Relaxed point defects in Cu2MgSnSe4 (I-4)

Each is one defect in a periodic cell, named by the atoms that it adds and removes. Nearby atoms may have rearranged, and its site needn't be the most stable one. Unless it was free, the lattice is the bulk crystal's, which may come from another functional.

One Mg vacancy (Cu12Mg5Se24Sn6, charge -2), loosely relaxed in r2SCAN:
47
Lattice="2.877 -8.631 -5.7988 2.877 8.631 -5.7988 8.631 -2.877 5.7988" pbc="T T T"
Cu 5.76 -0.001 -11.574
Cu 5.851 -2.828 -8.626
Sn 8.562 -0.068 -8.636
Cu 5.686 2.818 -8.634
Se 4.315 -4.174 -7.226
Se 7.098 -1.438 -7.127
Se 4.413 1.447 -7.126
Cu 8.564 -2.835 -5.878
Cu 2.937 2.831 -5.874
Mg 5.779 -5.752 -5.803
Mg 11.483 0.004 -5.793
Mg 5.753 5.72 -5.794
Cu 2.926 -2.817 -5.72
Cu 8.583 2.806 -5.734
Se 4.316 -1.338 -4.476
Se 7.189 1.334 -4.485
Se 4.21 -7.185 -4.358
Se 7.306 -4.292 -4.36
Se 9.933 -1.455 -4.372
Se 13.07 -4.313 -4.335
Se 4.178 4.311 -4.345
Sn 5.67 -2.825 -2.96
Cu 2.932 -0.09 -2.97
Cu 8.582 0.074 -2.981
Sn 5.819 2.82 -2.977
Cu 8.623 -5.742 -2.908
Sn 11.509 2.87 -2.897
Cu 8.607 5.745 -2.901
Sn 11.566 -2.789 -2.84
Se 7.185 -7.073 -1.455
Se 10.09 -4.446 -1.455
Se 7.196 -1.326 -1.466
Se 4.315 1.318 -1.469
Se 10.057 1.299 -1.45
Se 10.064 -10.199 -1.438
Se 4.319 -4.46 -1.441
Se 1.455 -1.308 -1.445
Se 7.173 4.435 -1.432
Mg 8.634 -2.89 -0.03
Cu 5.752 -0.006 -0.036
Mg 8.64 2.897 0.005
Se 10.207 -7.196 1.442
Se 7.059 -4.331 1.425
Se 4.426 -1.429 1.43
Se 10.205 -1.444 1.419
Se 7.065 1.432 1.423
Sn 8.652 0 2.897

One Mg vacancy (Cu12Mg5Se24Sn6, charge -1, atomic moments summing to 0.8 μB), relaxed in r2SCAN:
47
Lattice="2.877 -8.631 -5.7988 2.877 8.631 -5.7988 8.631 -2.877 5.7988" pbc="T T T"
Cu 5.766 0.003 -11.579
Cu 5.828 -2.836 -8.64
Sn 8.574 -0.054 -8.645
Cu 5.695 2.827 -8.64
Se 4.306 -4.176 -7.223
Se 7.11 -1.496 -7.151
Se 4.417 1.481 -7.134
Cu 8.577 -2.855 -5.857
Cu 2.928 2.843 -5.858
Mg 5.772 -5.754 -5.794
Mg 11.495 0.004 -5.802
Mg 5.753 5.725 -5.793
Cu 2.939 -2.799 -5.708
Cu 8.578 2.807 -5.734
Se 4.326 -1.324 -4.482
Se 7.183 1.339 -4.487
Se 4.2 -7.188 -4.352
Se 9.94 -1.451 -4.37
Se 7.298 -4.291 -4.35
Se 13.074 -4.311 -4.343
Se 4.177 4.302 -4.339
Cu 2.935 -0.084 -2.967
Cu 8.58 0.076 -2.99
Sn 5.816 2.803 -2.958
Cu 8.627 -5.741 -2.903
Sn 5.667 -2.814 -2.95
Cu 8.611 5.745 -2.912
Sn 11.562 -2.801 -2.84
Se 10.092 -4.445 -1.455
Se 7.193 -1.317 -1.468
Se 4.308 1.31 -1.462
Se 10.055 1.288 -1.462
Se 10.068 -10.205 -1.447
Se 7.179 -7.069 -1.449
Se 4.324 -4.458 -1.437
Se 1.455 -1.308 -1.446
Se 7.176 4.445 -1.44
Mg 8.622 -2.892 -0.032
Cu 5.753 -0.005 -0.033
Mg 8.635 2.89 0.009
Se 10.217 -7.196 1.438
Se 7.056 -4.338 1.426
Se 4.425 -1.427 1.432
Se 10.198 -1.449 1.42
Se 7.059 1.432 1.423
Sn 8.641 -5.759 2.895
Sn 8.642 0.002 2.893

One Sn vacancy (Cu12Mg6Se24Sn5, charge -4), relaxed in r2SCAN:
47
Lattice="2.877 -8.631 -5.7988 2.877 8.631 -5.7988 8.631 -2.877 5.7988" pbc="T T T"
Cu 5.874 -2.951 -8.759
Sn 8.625 -0.045 -8.712
Cu 5.731 2.864 -8.664
Se 4.37 -4.173 -7.202
Se 7.178 -1.552 -7.211
Se 4.287 1.583 -7.173
Mg 5.871 -5.863 -5.903
Cu 8.72 -2.9 -5.854
Cu 2.894 -2.879 -5.792
Mg 11.48 -0.031 -5.806
Cu 2.89 8.602 -5.807
Mg 5.881 0.113 -5.694
Cu 8.59 2.778 -5.737
Cu 2.893 3.02 -5.725
Mg 5.628 5.673 -5.694
Se 4.195 -7.17 -4.367
Se 13.108 -4.377 -4.352
Se 7.317 -4.293 -4.398
Se 4.195 -1.402 -4.384
Se 9.918 -1.414 -4.318
Se 7.227 1.56 -4.264
Se 4.286 4.22 -4.265
Cu 8.644 -5.762 -2.953
Cu 8.516 0.08 -2.991
Sn 5.714 -2.899 -2.905
Sn 11.566 -2.857 -2.939
Cu 2.963 0.105 -2.82
Sn 11.453 2.877 -2.84
Cu 8.531 5.649 -2.82
Se 10.05 -10.222 -1.46
Se 7.206 -7.069 -1.473
Se 10.081 -4.438 -1.467
Se 1.497 -1.297 -1.479
Se 4.431 1.398 -1.531
Se 7.093 4.356 -1.488
Se 4.3 -4.462 -1.393
Se 7.183 -1.34 -1.441
Se 9.996 1.277 -1.434
Cu 5.652 0.013 -0.082
Mg 8.546 2.973 -0.09
Mg 8.64 -2.878 -0.001
Se 10.162 -7.194 1.441
Se 7.064 -4.313 1.414
Se 4.447 -1.472 1.436
Se 10.192 -1.428 1.434
Se 7.062 1.405 1.385
Sn 8.648 0.036 2.918

One Sn vacancy (Cu12Mg6Se24Sn5, charge -3, atomic moments summing to 0.8 μB), relaxed in r2SCAN:
47
Lattice="2.877 -8.631 -5.7988 2.877 8.631 -5.7988 8.631 -2.877 5.7988" pbc="T T T"
Cu 5.845 -2.942 -8.743
Sn 8.62 -0.039 -8.712
Cu 5.742 2.866 -8.67
Se 4.361 -4.182 -7.194
Se 7.178 -1.557 -7.201
Se 4.287 1.584 -7.19
Mg 5.874 -5.879 -5.909
Cu 8.712 -2.902 -5.854
Cu 2.892 -2.88 -5.788
Mg 11.488 -0.024 -5.812
Cu 8.606 2.774 -5.76
Cu 2.889 8.607 -5.808
Mg 5.835 0.099 -5.694
Cu 2.887 3.009 -5.727
Mg 5.667 5.68 -5.705
Se 4.195 -7.173 -4.369
Se 7.314 -4.302 -4.398
Se 4.177 -1.411 -4.365
Se 13.109 -4.365 -4.344
Se 9.913 -1.424 -4.331
Se 7.28 1.524 -4.29
Se 4.25 4.242 -4.286
Cu 8.648 -5.759 -2.956
Cu 8.546 0.055 -2.96
Sn 5.726 -2.895 -2.914
Sn 11.553 -2.868 -2.919
Sn 11.469 2.881 -2.85
Cu 2.952 0.106 -2.802
Cu 8.556 5.655 -2.818
Se 4.447 1.413 -1.563
Se 10.062 -10.212 -1.46
Se 7.21 -7.068 -1.478
Se 10.076 -4.445 -1.46
Se 1.49 -1.305 -1.465
Se 7.1 4.373 -1.498
Se 4.314 -4.458 -1.406
Se 7.164 -1.332 -1.431
Se 10.005 1.291 -1.423
Cu 5.626 0.031 -0.078
Mg 8.536 2.981 -0.076
Mg 8.632 -2.877 0.002
Se 10.165 -7.197 1.442
Se 7.063 -4.316 1.421
Se 4.448 -1.466 1.45
Se 10.187 -1.435 1.439
Se 7.058 1.407 1.384
Sn 8.646 0.04 2.908

One interstitial Se atom (Cu12Mg6Se25Sn6, charge -2), loosely relaxed in r2SCAN:
49
Lattice="2.877 -8.631 -5.7988 2.877 8.631 -5.7988 8.631 -2.877 5.7988" pbc="T T T"
Cu 5.835 -2.941 -8.717
Sn 8.665 -0.048 -8.654
Se 4.492 1.526 -7.427
Se 7.229 -1.64 -7.213
Se 4.528 -4.132 -7.099
Cu 3.115 2.855 -6.003
Mg 5.841 -5.793 -5.772
Cu 8.678 -3.013 -5.821
Cu 2.942 -2.827 -5.84
Mg 5.788 0.001 -5.832
Mg 11.505 -0.157 -5.698
Cu 2.883 8.473 -5.713
Se 4.256 4.334 -4.46
Se 4.259 -7.293 -4.407
Se 4.147 -1.338 -4.393
Se 7.329 1.484 -4.402
Se 13.035 -4.487 -4.345
Se 7.426 -4.439 -4.291
Se 9.885 -1.522 -4.305
Sn 5.783 -2.853 -3.106
Cu 3.031 -5.722 -3.02
Cu 2.694 -0.071 -2.98
Sn 11.53 -2.953 -2.908
Cu 8.6 0.026 -2.907
Sn 5.746 2.902 -2.902
Cu 8.835 -6.036 -2.643
Sn 10.77 -7.851 -2.182
Se 4.108 1.335 -1.673
Se 10.177 1.298 -1.551
Se 4.393 -4.404 -1.527
Se 7.061 -1.279 -1.535
Se 7.303 4.444 -1.521
Se 10.045 -4.394 -1.391
Se 1.447 -1.355 -1.424
Se 10.071 -10.339 -1.267
Se 7.181 -7.151 -1.311
Cu 5.43 -0.018 -0.244
Cu 5.78 -5.676 -0.007
Mg 2.986 -2.878 -0.044
Mg 8.626 -2.677 -0.043
Mg 8.6 2.673 -0.013
Se 6.418 1.879 0.947
Se 10.485 -1.523 1.164
Se 8.467 0.07 1.175
Se 10.257 -7.194 1.382
Se 7.136 -4.24 1.371
Se 4.499 -1.435 1.44
Sn 8.682 -5.734 2.809
Cu 5.856 -2.845 2.897

One interstitial Se atom (Cu12Mg6Se25Sn6, charge -1, atomic moments summing to 0.8 μB), loosely relaxed in r2SCAN:
49
Lattice="2.877 -8.631 -5.7988 2.877 8.631 -5.7988 8.631 -2.877 5.7988" pbc="T T T"
Cu 5.79 -2.905 -8.722
Sn 8.65 -0.052 -8.663
Se 4.504 1.509 -7.44
Se 7.225 -1.644 -7.212
Se 4.45 -4.132 -7.143
Cu 3.15 2.857 -6.024
Mg 5.802 -5.771 -5.778
Cu 8.656 -3.03 -5.801
Cu 2.941 -2.834 -5.801
Mg 5.789 -0.008 -5.827
Mg 11.458 -0.129 -5.662
Cu 2.86 8.545 -5.736
Se 4.253 -7.274 -4.399
Se 13.028 -4.442 -4.383
Se 4.173 -1.364 -4.37
Se 7.333 1.479 -4.403
Se 4.217 4.338 -4.445
Se 7.396 -4.441 -4.26
Se 9.864 -1.538 -4.297
Cu 3.021 -5.706 -3.019
Sn 5.768 -2.871 -3.043
Sn 11.523 -2.947 -2.905
Cu 2.782 -0.043 -2.926
Cu 8.603 0.029 -2.909
Sn 5.759 2.922 -2.935
Cu 8.837 -6.022 -2.693
Sn 10.785 -7.884 -2.297
Se 10.193 1.293 -1.561
Se 4.168 1.37 -1.625
Se 4.362 -4.408 -1.497
Se 7.093 -1.294 -1.521
Se 7.283 4.438 -1.501
Se 10.057 -4.423 -1.386
Se 1.427 -1.308 -1.436
Se 10.044 -10.253 -1.296
Se 7.176 -7.144 -1.327
Cu 5.463 -0.058 -0.23
Cu 5.781 -5.679 -0.005
Mg 2.924 -2.866 -0.049
Mg 8.634 -2.718 -0.025
Mg 8.627 2.679 -0.039
Se 6.481 1.791 0.962
Se 10.574 -1.604 1.128
Se 8.621 -0.009 1.171
Se 10.237 -7.187 1.382
Se 7.112 -4.233 1.391
Se 4.464 -1.448 1.432
Sn 8.678 -5.712 2.809
Cu 5.816 -2.828 2.912

One interstitial Mg atom (Cu12Mg7Se24Sn6, charge +2), loosely relaxed in r2SCAN:
49
Lattice="2.877 -8.631 -5.7988 2.877 8.631 -5.7988 8.631 -2.877 5.7988" pbc="T T T"
Cu 5.759 -2.892 -8.71
Sn 8.325 -0.025 -8.73
Cu 5.718 2.88 -8.719
Se 4.335 1.55 -7.262
Se 4.395 -4.151 -7.173
Se 7.126 -1.632 -7.184
Mg 5.685 5.646 -5.952
Mg 5.844 -5.763 -5.797
Cu 2.914 -2.868 -5.781
Cu 8.627 -2.903 -5.797
Mg 5.721 -0.002 -5.766
Cu 2.931 2.884 -5.845
Cu 8.596 2.89 -5.763
Cu 2.888 8.555 -5.777
Mg 11.508 -0.016 -5.61
Se 4.104 -7.12 -4.459
Se 13.072 -4.337 -4.363
Se 7.347 1.404 -4.372
Se 4.189 4.317 -4.378
Se 7.375 -4.342 -4.344
Se 4.219 -1.483 -4.336
Se 9.915 -1.489 -4.34
Mg 8.63 -8.649 -2.973
Cu 8.686 -5.78 -2.903
Sn 5.8 -2.901 -2.89
Sn 11.509 -2.905 -2.89
Cu 2.958 -0.018 -2.886
Cu 8.645 -0.013 -2.891
Sn 5.791 2.888 -2.949
Se 10.09 -10.132 -1.503
Se 7.167 -7.168 -1.498
Se 4.351 -4.509 -1.482
Se 1.435 -1.279 -1.473
Se 4.373 1.321 -1.461
Se 10.093 1.298 -1.462
Se 7.187 4.486 -1.472
Se 10.1 -4.496 -1.429
Se 7.229 -1.329 -1.428
Mg 8.702 2.953 -0.127
Mg 8.67 -2.903 -0.023
Cu 5.787 -0.008 -0.033
Se 10.207 -7.14 1.449
Se 7.059 -4.301 1.387
Se 10.334 -1.506 1.37
Se 4.292 -1.422 1.365
Se 7.231 1.408 1.404
Cu 5.74 -2.885 2.847
Sn 8.607 -5.722 2.883
Sn 8.948 -0.014 2.881

One interstitial Mg atom (Cu12Mg7Se24Sn6, charge +1, atomic moments summing to 0.8 μB), loosely relaxed in r2SCAN:
49
Lattice="2.877 -8.631 -5.7988 2.877 8.631 -5.7988 8.631 -2.877 5.7988" pbc="T T T"
Sn 8.244 0.008 -8.756
Cu 5.777 -2.87 -8.733
Cu 5.728 2.889 -8.694
Se 4.387 -4.124 -7.231
Se 4.358 1.548 -7.243
Se 7.062 -1.698 -7.091
Mg 5.809 -5.736 -5.806
Cu 2.925 -2.885 -5.78
Cu 8.629 -2.923 -5.781
Cu 2.932 2.873 -5.845
Cu 8.632 2.888 -5.756
Mg 5.718 -0.036 -5.744
Mg 11.543 0.007 -5.622
Se 3.987 -7.002 -4.589
Se 13.072 -4.329 -4.385
Se 9.946 -1.488 -4.36
Se 7.346 1.41 -4.379
Se 4.201 4.317 -4.389
Se 7.386 -4.383 -4.318
Se 4.2 -1.49 -4.295
Mg 8.524 -8.647 -2.991
Cu 8.588 5.719 -2.967
Cu 8.72 -5.778 -2.862
Sn 5.811 -2.922 -2.884
Sn 11.536 -2.887 -2.896
Cu 2.932 -0.005 -2.874
Cu 8.671 -0.004 -2.916
Sn 5.79 2.883 -2.947
Se 10.035 -10.139 -1.539
Se 4.365 -4.527 -1.469
Se 1.428 -1.284 -1.455
Se 7.264 -1.328 -1.465
Se 10.1 1.299 -1.466
Se 7.187 4.468 -1.458
Se 7.275 -7.12 -1.398
Se 10.138 -4.466 -1.421
Se 4.37 1.323 -1.446
Mg 2.849 -2.972 -0.14
Cu 5.809 -0.027 -0.065
Mg 8.69 2.925 -0.106
Mg 8.668 -2.9 -0.025
Cu 11.481 5.703 -0.027
Se 4.389 -1.511 1.289
Se 7.073 -4.293 1.402
Se 10.304 -1.483 1.387
Se 7.221 1.392 1.421
Se 10.23 -7.14 1.476
Sn 8.621 -5.719 2.873
Sn 8.893 -0.035 2.923

One interstitial Sn atom (Cu12Mg6Se24Sn7, charge +2), loosely relaxed in r2SCAN:
49
Lattice="2.877 -8.631 -5.7988 2.877 8.631 -5.7988 8.631 -2.877 5.7988" pbc="T T T"
Cu 5.769 -2.816 -8.661
Sn 8.467 0.166 -8.596
Cu 5.697 2.921 -8.639
Se 4.391 -4.098 -7.157
Se 7.191 -1.553 -7.195
Se 4.311 1.59 -7.187
Mg 5.664 5.685 -5.909
Cu 2.886 -2.871 -5.758
Mg 5.723 -0.002 -5.764
Cu 8.604 2.761 -5.839
Cu 2.888 2.881 -5.753
Mg 5.76 -5.756 -5.741
Cu 8.626 -2.811 -5.743
Mg 11.456 0.004 -5.736
Cu 2.937 8.531 -5.713
Se 7.311 -4.267 -4.364
Se 7.316 1.428 -4.351
Se 4.147 4.386 -4.373
Se 4.073 -7.102 -4.337
Se 13.058 -4.325 -4.331
Se 4.149 -1.42 -4.342
Se 9.921 -1.425 -4.308
Sn 5.775 2.974 -2.992
Cu 8.601 -5.658 -2.896
Sn 5.698 -2.879 -2.918
Sn 11.528 -2.843 -2.876
Cu 2.85 0.033 -2.932
Cu 8.663 0.068 -2.888
Sn 11.566 2.782 -2.855
Cu 9.134 5.211 -2.39
Se 4.271 1.463 -1.578
Se 7.247 -7.051 -1.46
Se 10.116 -4.475 -1.455
Se 1.426 -1.298 -1.487
Se 7.208 -1.307 -1.485
Se 4.339 -4.465 -1.413
Se 10.075 1.297 -1.388
Se 7.159 4.478 -1.378
Se 10.172 -10.163 -1.273
Cu 5.83 0.304 -0.271
Mg 8.71 -2.938 -0.052
Mg 8.635 2.887 0.002
Se 3.969 -0.989 1.051
Se 10.212 -7.209 1.429
Se 7.117 -4.494 1.408
Se 10.183 -1.417 1.434
Sn 6.443 -1.538 1.538
Se 7.053 1.503 1.497
Sn 8.768 0.093 2.986

One interstitial Sn atom (Cu12Mg6Se24Sn7, charge +1, atomic moments summing to 0.7 μB), loosely relaxed in r2SCAN:
49
Lattice="2.877 -8.631 -5.7988 2.877 8.631 -5.7988 8.631 -2.877 5.7988" pbc="T T T"
Cu 5.761 -2.863 -8.627
Sn 8.475 0.152 -8.585
Cu 5.715 2.937 -8.646
Se 4.377 -4.158 -7.162
Se 7.17 -1.549 -7.18
Se 4.327 1.584 -7.22
Mg 5.7 5.695 -5.875
Mg 5.767 -5.769 -5.755
Cu 2.901 -2.895 -5.777
Mg 5.71 0.01 -5.754
Cu 8.613 2.787 -5.821
Cu 2.909 2.881 -5.792
Cu 8.613 -2.816 -5.749
Mg 11.451 -0.031 -5.718
Cu 2.969 8.503 -5.666
Se 7.312 -4.282 -4.36
Se 4.132 -1.419 -4.351
Se 4.147 4.387 -4.381
Se 4.095 -7.103 -4.326
Se 13.072 -4.358 -4.297
Se 9.901 -1.439 -4.285
Se 7.313 1.437 -4.344
Sn 5.751 2.966 -2.982
Cu 8.578 -5.661 -2.876
Sn 5.694 -2.881 -2.945
Sn 11.528 -2.869 -2.878
Cu 2.822 -0.009 -2.926
Cu 8.643 0.059 -2.865
Sn 11.566 2.776 -2.863
Cu 9.117 5.286 -2.426
Se 4.246 1.43 -1.597
Se 10.114 -4.494 -1.453
Se 1.433 -1.324 -1.458
Se 7.192 -1.321 -1.475
Se 7.247 -7.059 -1.434
Se 4.342 -4.461 -1.413
Se 10.061 1.309 -1.382
Se 7.138 4.531 -1.443
Se 10.136 -10.244 -1.149
Cu 5.851 0.351 -0.275
Mg 8.745 -2.93 -0.048
Mg 8.629 2.968 -0.05
Se 4.007 -0.988 1.089
Se 10.215 -7.218 1.42
Se 7.133 -4.463 1.418
Se 10.264 -1.462 1.391
Se 6.985 1.684 1.37
Sn 6.536 -1.453 1.556
Sn 8.686 0.061 2.921

Se in place of one Cu atom (Cu11Mg6Se25Sn6, charge +3), loosely relaxed in r2SCAN:
48
Lattice="2.877 -8.631 -5.7988 2.877 8.631 -5.7988 8.631 -2.877 5.7988" pbc="T T T"
Se 5.865 -0.185 -11.192
Sn 8.733 -0.163 -8.576
Cu 5.647 2.979 -8.62
Cu 5.832 -2.992 -8.542
Se 4.277 -4.237 -7.208
Se 4.315 1.61 -7.167
Se 7.198 -1.62 -7.131
Mg 5.76 -5.8 -5.831
Cu 8.633 -2.964 -5.751
Mg 5.747 0.01 -5.755
Mg 11.49 -0.019 -5.806
Cu 8.632 2.817 -5.827
Cu 2.907 2.973 -5.793
Se 7.276 -4.35 -4.355
Se 4.159 -1.489 -4.417
Se 9.897 -1.447 -4.372
Se 7.328 1.442 -4.356
Se 4.202 4.364 -4.347
Se 4.207 -7.145 -4.088
Se 13.014 -4.428 -4.035
Cu 2.935 0.083 -3.072
Cu 8.618 -5.746 -2.921
Sn 5.742 -2.863 -2.9
Cu 8.638 0.022 -2.898
Sn 5.785 2.914 -2.913
Sn 11.372 -2.743 -2.744
Se 9.927 -10.109 -1.671
Se 1.624 -1.368 -1.715
Se 7.21 -7.064 -1.461
Se 4.343 -4.482 -1.457
Se 7.184 -1.272 -1.464
Se 4.317 1.309 -1.503
Se 10.108 1.326 -1.471
Se 7.215 4.497 -1.455
Se 10.019 -4.47 -1.418
Mg 2.883 -2.914 -0.055
Cu 5.773 0.075 -0.055
Mg 8.654 2.896 -0.081
Cu 11.481 -5.785 -0.041
Mg 8.59 -2.849 -0.002
Se 4.438 -1.394 1.314
Se 10.185 -7.218 1.382
Se 7.024 -4.336 1.361
Se 10.196 -1.371 1.35
Se 7.053 1.524 1.372
Sn 8.603 -5.763 2.79
Cu 5.705 -2.862 2.76
Sn 8.615 0.053 2.803

Se in place of one Cu atom (Cu11Mg6Se25Sn6, charge +1), loosely relaxed in r2SCAN:
48
Lattice="2.877 -8.631 -5.7988 2.877 8.631 -5.7988 8.631 -2.877 5.7988" pbc="T T T"
Se 5.143 2.369 -9.1
Cu 5.75 -2.902 -8.714
Sn 8.699 -0.054 -8.629
Se 4.332 -4.163 -7.217
Se 7.171 -1.591 -7.25
Se 4.061 1.402 -7.06
Mg 5.777 -5.689 -5.767
Cu 8.603 -2.892 -5.812
Cu 2.962 -2.748 -5.836
Mg 11.522 -0.073 -5.774
Mg 5.862 -0.008 -5.74
Se 4.27 -7.411 -4.504
Se 13.078 -4.353 -4.382
Se 9.888 -1.443 -4.378
Se 7.365 1.518 -4.37
Se 4.234 4.355 -4.37
Se 7.339 -4.3 -4.322
Se 4.259 -1.397 -4.338
Sn 11.393 -2.987 -2.982
Cu 8.586 -5.797 -2.875
Cu 2.952 0.042 -2.891
Cu 8.618 0.029 -2.935
Sn 5.754 2.886 -2.88
Cu 8.625 5.768 -2.872
Sn 5.827 -2.818 -2.84
Se 1.556 -1.335 -1.459
Se 10.079 1.322 -1.475
Se 10.1 -10.226 -1.423
Se 7.204 -7.095 -1.389
Se 10.008 -4.482 -1.426
Se 4.443 -4.386 -1.444
Se 7.255 -1.225 -1.403
Se 4.326 1.335 -1.386
Se 7.197 4.453 -1.426
Cu 11.507 5.593 -0.112
Cu 5.826 -5.676 -0.003
Mg 2.993 -2.909 -0.002
Mg 8.667 -2.824 0.015
Cu 5.78 0.026 0.025
Mg 8.615 2.848 -0.013
Cu 11.431 0.119 0.095
Se 10.059 -6.942 1.26
Se 7.073 -4.238 1.448
Se 4.493 -1.421 1.452
Se 10.22 -1.41 1.488
Se 7.066 1.45 1.47
Sn 8.631 0.021 2.933
Sn 8.594 -5.64 2.951

Se in place of one Mg atom (Cu12Mg5Se25Sn6, charge +2), relaxed in r2SCAN:
48
Lattice="2.877 -8.631 -5.7988 2.877 8.631 -5.7988 8.631 -2.877 5.7988" pbc="T T T"
Cu 5.767 -2.888 -8.704
Cu 5.714 2.85 -8.678
Se 7.297 -1.707 -7.279
Se 4.308 -4.189 -7.242
Se 4.223 1.671 -7.24
Se 5.692 -0.123 -5.92
Mg 5.713 -5.777 -5.803
Cu 8.679 -2.984 -5.776
Mg 11.525 -0.043 -5.822
Cu 8.616 2.849 -5.816
Se 7.301 -4.353 -4.362
Se 13.09 -4.325 -4.368
Se 9.931 -1.46 -4.381
Se 7.381 1.461 -4.354
Se 4.167 4.322 -4.398
Se 4.154 -7.219 -4.349
Se 4.049 -1.464 -4.318
Sn 5.799 -8.607 -2.937
Cu 8.64 -5.76 -2.89
Sn 5.777 -2.898 -2.893
Sn 11.474 -2.924 -2.926
Cu 2.825 0.032 -2.882
Cu 8.59 -0.014 -2.933
Sn 5.695 2.882 -2.9
Se 10.091 -10.225 -1.454
Se 4.314 -4.458 -1.459
Se 1.431 -1.334 -1.464
Se 10.029 1.3 -1.497
Se 7.203 4.444 -1.5
Se 7.211 -7.076 -1.434
Se 10.052 -4.456 -1.427
Se 7.171 -1.3 -1.441
Se 4.297 1.293 -1.439
Cu 11.499 -5.775 0.002
Mg 2.889 -2.878 -0.017
Mg 8.6 -2.883 -0.005
Cu 0.021 -0.024 -0.013
Cu 5.737 -0.001 -0.006
Cu 11.412 0.051 -0.002
Mg 8.617 2.876 -0.009
Se 10.2 -7.218 1.436
Se 7.033 -4.343 1.419
Se 4.46 -1.448 1.425
Se 10.15 -1.428 1.43
Se 7.04 1.447 1.417
Sn 8.621 -5.762 2.866
Cu 5.786 -2.869 2.881
Sn 8.597 0.022 2.891

Se in place of one Mg atom (Cu12Mg5Se25Sn6, charge -2), loosely relaxed in r2SCAN:
48
Lattice="2.877 -8.631 -5.7988 2.877 8.631 -5.7988 8.631 -2.877 5.7988" pbc="T T T"
Cu 5.782 -2.954 -8.717
Sn 8.528 -0.075 -8.614
Se 3.901 2.256 -7.447
Se 4.316 -4.199 -7.186
Se 7.246 -1.8 -7.196
Se 5.34 0.161 -7.094
Mg 5.766 -5.792 -5.762
Mg 5.75 5.693 -5.769
Cu 2.919 8.586 -5.795
Cu 8.642 -3.028 -5.692
Cu 2.993 -2.717 -5.71
Mg 11.471 -0.054 -5.729
Cu 8.631 2.751 -5.66
Se 13.113 -4.457 -4.465
Se 4.462 -1.357 -4.449
Se 7.256 1.273 -4.429
Se 4.145 -7.187 -4.327
Se 7.274 -4.387 -4.254
Se 10 -1.59 -4.343
Se 4.214 4.252 -4.322
Cu 2.877 -5.527 -2.99
Cu 3.033 -0.14 -2.973
Cu 8.624 -0.088 -3.007
Sn 5.831 2.74 -2.958
Sn 11.475 2.895 -2.878
Cu 8.601 5.744 -2.887
Cu 8.634 -5.781 -2.802
Sn 5.668 -2.878 -2.839
Sn 11.794 -2.895 -2.797
Se 10.148 -4.434 -1.453
Se 1.509 -1.33 -1.462
Se 9.889 1.374 -1.494
Se 7.15 4.405 -1.453
Se 10.051 -10.237 -1.393
Se 7.176 -7.134 -1.399
Se 7.228 -1.351 -1.41
Se 4.325 1.279 -1.422
Se 4.338 -4.523 -1.335
Mg 8.682 -2.909 -0.019
Cu 5.758 -0.057 0.004
Mg 8.522 2.873 0.031
Cu 11.221 0.182 0.148
Se 10.164 -7.047 1.324
Se 7.059 -4.298 1.434
Se 10.188 -1.474 1.509
Se 4.397 -1.439 1.461
Se 7.03 1.386 1.492
Sn 8.623 -0.025 2.961

Se in place of one Mg atom (Cu12Mg5Se25Sn6, charge -4), loosely relaxed in r2SCAN:
48
Lattice="2.877 -8.631 -5.7988 2.877 8.631 -5.7988 8.631 -2.877 5.7988" pbc="T T T"
Cu 5.901 -2.84 -8.758
Cu 5.707 2.865 -8.356
Se 4.331 -4.04 -7.274
Se 7.372 -1.598 -7.317
Se 4.401 1.433 -7.038
Mg 5.699 -5.656 -5.808
Cu 8.647 -2.994 -5.829
Mg 11.459 -0.132 -5.834
Cu 14.307 -2.777 -5.678
Se 5.49 -1.392 -5.385
Se 7.303 1.484 -4.507
Se 4.062 -6.975 -4.354
Se 4.265 4.351 -4.435
Se 7.385 -4.429 -4.347
Se 13.044 -4.28 -4.297
Se 9.902 -1.499 -4.348
Se 3.383 -1.603 -3.909
Sn 5.723 -2.741 -3.155
Sn 5.79 -8.575 -3.077
Cu 8.671 0.192 -3.009
Sn 5.862 2.885 -3.002
Cu 8.664 -5.805 -2.867
Cu 8.621 5.737 -2.866
Sn 11.54 -2.79 -2.789
Cu 2.648 0.275 -2.658
Se 7.202 -1.199 -1.619
Se 10.064 -10.231 -1.494
Se 4.445 -4.408 -1.477
Se 10.163 1.411 -1.549
Se 7.247 -7.1 -1.4
Se 9.996 -4.382 -1.412
Se 4.336 1.447 -1.427
Se 7.272 4.406 -1.422
Se 1.42 -1.204 -1.171
Mg 3.007 -2.838 -0.067
Cu 5.797 0.016 -0.08
Cu 11.56 0.061 -0.139
Cu 11.239 -5.886 0.003
Cu 5.834 -5.702 0.029
Mg 8.552 -2.715 -0.048
Mg 8.756 2.844 -0.032
Se 10.364 -7.682 1.328
Se 7.027 -4.119 1.363
Se 4.615 -1.486 1.38
Se 10.17 -1.297 1.419
Se 7.097 1.483 1.4
Sn 8.903 -5.666 2.634
Sn 8.625 0.072 2.939
